Relaxed structures from a DFT study of N(CH3)3 adsorbed on Ir(111)

They can include metastable forms and reference structures, such as a clean host or a free molecule. Learned potentials proposed many of the starting structures, and made any amorphous part.

A slab (C3H9Ir96N), relaxed in rev-vdW-DF2 with the first 64 atoms held:
109
Lattice="10.9144 0 0 -5.4572 9.4522 0 0 0 27.5" pbc="T T F"
Ir 1.364 0.788 6
Ir 4.093 0.788 6
Ir 6.822 0.788 6
Ir 9.55 0.788 6
Ir 0 3.151 6
Ir 2.729 3.151 6
Ir 5.457 3.151 6
Ir 8.186 3.151 6
Ir -1.364 5.514 6
Ir 1.364 5.514 6
Ir 4.093 5.514 6
Ir 6.822 5.514 6
Ir -2.729 7.877 6
Ir 0 7.877 6
Ir 2.729 7.877 6
Ir 5.457 7.877 6
Ir 0 0 8.228
Ir 2.729 0 8.228
Ir 5.457 0 8.228
Ir 8.186 0 8.228
Ir -1.364 2.363 8.228
Ir 1.364 2.363 8.228
Ir 4.093 2.363 8.228
Ir 6.822 2.363 8.228
Ir -2.729 4.726 8.228
Ir 0 4.726 8.228
Ir 2.729 4.726 8.228
Ir 5.457 4.726 8.228
Ir -4.093 7.089 8.228
Ir -1.364 7.089 8.228
Ir 1.364 7.089 8.228
Ir 4.093 7.089 8.228
Ir 0 1.575 10.456
Ir 2.729 1.575 10.456
Ir 5.457 1.575 10.456
Ir 8.186 1.575 10.456
Ir -1.364 3.938 10.456
Ir 1.364 3.938 10.456
Ir 4.093 3.938 10.456
Ir 6.822 3.938 10.456
Ir -2.729 6.301 10.456
Ir 0 6.301 10.456
Ir 2.729 6.301 10.456
Ir 5.457 6.301 10.456
Ir -4.093 8.665 10.456
Ir -1.364 8.665 10.456
Ir 1.364 8.665 10.456
Ir 4.093 8.665 10.456
Ir 1.364 0.788 12.684
Ir 4.093 0.788 12.684
Ir 6.822 0.788 12.684
Ir 9.55 0.788 12.684
Ir 0 3.151 12.684
Ir 2.729 3.151 12.684
Ir 5.457 3.151 12.684
Ir 8.186 3.151 12.684
Ir -1.364 5.514 12.684
Ir 1.364 5.514 12.684
Ir 4.093 5.514 12.684
Ir 6.822 5.514 12.684
Ir -2.729 7.877 12.684
Ir 0 7.877 12.684
Ir 2.729 7.877 12.684
Ir 5.457 7.877 12.684
Ir -1.357 2.363 14.898
Ir 1.367 2.362 14.898
Ir 4.098 2.361 14.9
Ir 6.826 2.361 14.9
Ir -2.721 4.725 14.896
Ir 0.005 4.739 14.928
Ir 2.729 4.726 14.896
Ir 5.461 4.723 14.9
Ir -4.087 7.088 14.9
Ir -1.348 7.08 14.926
Ir 1.355 7.078 14.928
Ir 4.095 7.087 14.898
Ir -5.453 9.45 14.895
Ir -2.725 9.448 14.9
Ir 0.005 9.445 14.896
Ir 2.732 9.446 14.898
Ir 0.013 1.566 17.08
Ir 2.74 1.568 17.083
Ir 5.47 1.571 17.083
Ir 8.2 1.567 17.087
Ir -1.369 3.919 17.073
Ir 1.393 3.914 17.074
Ir 4.106 3.931 17.086
Ir 6.832 3.929 17.083
Ir -2.737 6.287 17.074
Ir 2.763 6.289 17.074
Ir 5.47 6.295 17.083
Ir -4.084 8.659 17.082
Ir -1.356 8.679 17.075
Ir 1.379 8.679 17.072
Ir 4.107 8.658 17.08
Ir 0.013 6.294 17.237
N 0.015 6.292 19.501
H -0.848 4.359 19.691
H 0.941 4.389 19.688
H -2.097 6.443 19.689
H 2.121 6.509 19.693
H -1.226 8.007 19.694
H 1.202 8.046 19.687
C 0.038 4.907 20.042
C -1.196 6.965 20.044
C 1.203 7.005 20.043
H 0.039 4.949 21.146
H -1.159 6.941 21.148
H 1.165 6.987 21.147

A slab (C3H9Ir96N), relaxed in rev-vdW-DF2 with the first 64 atoms held:
109
Lattice="10.9144 0 0 -5.4572 9.4522 0 0 0 27.5" pbc="T T F"
Ir 1.364 0.788 6
Ir 4.093 0.788 6
Ir 6.822 0.788 6
Ir 9.55 0.788 6
Ir 0 3.151 6
Ir 2.729 3.151 6
Ir 5.457 3.151 6
Ir 8.186 3.151 6
Ir -1.364 5.514 6
Ir 1.364 5.514 6
Ir 4.093 5.514 6
Ir 6.822 5.514 6
Ir -2.729 7.877 6
Ir 0 7.877 6
Ir 2.729 7.877 6
Ir 5.457 7.877 6
Ir 0 0 8.228
Ir 2.729 0 8.228
Ir 5.457 0 8.228
Ir 8.186 0 8.228
Ir -1.364 2.363 8.228
Ir 1.364 2.363 8.228
Ir 4.093 2.363 8.228
Ir 6.822 2.363 8.228
Ir -2.729 4.726 8.228
Ir 0 4.726 8.228
Ir 2.729 4.726 8.228
Ir 5.457 4.726 8.228
Ir -4.093 7.089 8.228
Ir -1.364 7.089 8.228
Ir 1.364 7.089 8.228
Ir 4.093 7.089 8.228
Ir 0 1.575 10.456
Ir 2.729 1.575 10.456
Ir 5.457 1.575 10.456
Ir 8.186 1.575 10.456
Ir -1.364 3.938 10.456
Ir 1.364 3.938 10.456
Ir 4.093 3.938 10.456
Ir 6.822 3.938 10.456
Ir -2.729 6.301 10.456
Ir 0 6.301 10.456
Ir 2.729 6.301 10.456
Ir 5.457 6.301 10.456
Ir -4.093 8.665 10.456
Ir -1.364 8.665 10.456
Ir 1.364 8.665 10.456
Ir 4.093 8.665 10.456
Ir 1.364 0.788 12.684
Ir 4.093 0.788 12.684
Ir 6.822 0.788 12.684
Ir 9.55 0.788 12.684
Ir 0 3.151 12.684
Ir 2.729 3.151 12.684
Ir 5.457 3.151 12.684
Ir 8.186 3.151 12.684
Ir -1.364 5.514 12.684
Ir 1.364 5.514 12.684
Ir 4.093 5.514 12.684
Ir 6.822 5.514 12.684
Ir -2.729 7.877 12.684
Ir 0 7.877 12.684
Ir 2.729 7.877 12.684
Ir 5.457 7.877 12.684
Ir -1.357 2.363 14.898
Ir 1.367 2.362 14.898
Ir 4.098 2.361 14.9
Ir 6.826 2.361 14.9
Ir -2.72 4.725 14.896
Ir 0.005 4.739 14.928
Ir 2.729 4.726 14.896
Ir 5.461 4.723 14.9
Ir -4.087 7.088 14.9
Ir -1.348 7.08 14.926
Ir 1.355 7.078 14.928
Ir 4.095 7.087 14.898
Ir -5.453 9.45 14.895
Ir -2.724 9.448 14.9
Ir 0.005 9.445 14.896
Ir 2.732 9.446 14.898
Ir 0.013 1.566 17.08
Ir 2.74 1.568 17.083
Ir 5.471 1.571 17.083
Ir 8.2 1.567 17.087
Ir -1.369 3.919 17.072
Ir 1.393 3.914 17.074
Ir 4.106 3.931 17.086
Ir 6.832 3.929 17.083
Ir -2.737 6.287 17.075
Ir 2.764 6.289 17.074
Ir 5.47 6.295 17.083
Ir -4.084 8.659 17.082
Ir -1.356 8.679 17.074
Ir 1.379 8.679 17.073
Ir 4.107 8.658 17.08
Ir 0.013 6.294 17.237
N 0.016 6.292 19.501
H -0.88 4.374 19.689
H 0.91 4.373 19.69
H -2.093 6.478 19.692
H 2.125 6.474 19.69
H -1.197 8.027 19.692
H 1.232 8.025 19.688
C 0.015 4.907 20.042
C -1.183 6.985 20.044
C 1.216 6.984 20.042
H 0.015 4.949 21.146
H -1.145 6.964 21.148
H 1.179 6.963 21.146
